Relaxed structures from a DFT study of gaseous Sb(CF3); name: (trifluoromethyl)antimony

They can include metastable forms and fragments. An ion may have rearranged or come apart. Learned potentials proposed many of the starting structures.

The neutral form of Sb(CF3) (1 C, 3 F and 1 Sb atoms, triplet), relaxed in ωB97X-D3(BJ):
5
pbc="F F F"
Sb 1.013 0.413 -1.755
F 0.766 -0.437 1.097
C -0.067 -0.027 0.116
F -0.725 1.054 0.589
F -0.987 -1.002 -0.048

The cation of Sb(CF3) (1 C, 3 F and 1 Sb atoms, charge +1, doublet), relaxed in ωB97X-D3(BJ):
5
pbc="F F F"
Sb 1.013 0.46 -1.577
F 0.533 -0.597 1.241
C 0.002 0.103 0.287
F -0.943 0.878 0.722
F -0.606 -0.844 -0.673

The anion of Sb(CF3) (1 C, 3 F and 1 Sb atoms, charge -1, doublet), relaxed in ωB97X-D3(BJ):
5
pbc="F F F"
Sb 1.055 0.395 -1.79
F 0.762 -0.436 1.102
C -0.058 -0.014 0.082
F -0.743 1.049 0.621
F -1.016 -0.994 -0.014
